Computed properties of CsVTeSe2 (P-1)

This crystal was built from CsVSSe2 (P-1; itself a constructed crystal) by replacing S by Te.

The geometry is from r2SCAN (our DFT code, 500 eV cutoff) under symmetry constraints. Values from PBEsol (our DFT code) and the machine-learned potential MACE-MPA-0 follow a separate relaxation.

Computing times, on virtual CPUs of a shared AMD EPYC server
Method | k-points | One run
r2SCAN (our DFT code) | 6×6×5 | 3.8 min on 2 CPUs
PBEsol (our DFT code) | 6×6×5 | 2.2 min on 2 CPUs
HSE06 (VASP) | 3×3×3 | not given
MACE-MPA-0 | n/a | under 1 s on 1 CPU
One run is the wall time to compute the 10-atom cell from scratch, at fixed geometry with those k-points, plus any analysis of its bands, orbitals and charges, which differs between methods.

The crystal is triclinic (P-1). Its primitive cell in POSCAR format:
CsVTeSe2
1.0
6.5147 -0.0815 0.8086
-2.4845 7.2186 -0.5628
-0.5051 -4.0432 7.2911
Te V Se Cs
2 2 4 2
Direct
0.1323 0.2641 0.7193
0.8677 0.7359 0.2807
0.2572 0.9439 0.5178
0.7428 0.0561 0.4822
0.1651 0.6703 0.5973
0.8349 0.3297 0.4027
0.4212 0.8934 0.2506
0.5788 0.1066 0.7494
0.3151 0.286 0.1747
0.6849 0.714 0.8253

Property | Method and value
Formation energy (eV/atom) | r2SCAN gives −0.858, PBEsol gives −0.708, MACE-MPA-0 gives −0.760
Volume per atom (Å³) | r2SCAN gives 33.76, PBEsol gives 31.40, MACE-MPA-0 gives 35.64
Bulk modulus (GPa) | PBEsol gives 12, MACE-MPA-0 gives 11
Shear modulus (GPa) | PBEsol gives 6, MACE-MPA-0 gives 4
Debye temperature from elasticity (K) | PBEsol gives 120, MACE-MPA-0 gives 99

It has no band gap in r2SCAN. VdW-DF2 in the program VASP has no result, as its relaxation didn't settle in 14 steps. N12 in the program VASP has no result, as it relaxes the crystal to another structure.

At 0 K, r2SCAN finds no imaginary vibration at the zone centre, though MACE-MPA-0 finds a vibration that is very soft or unstable.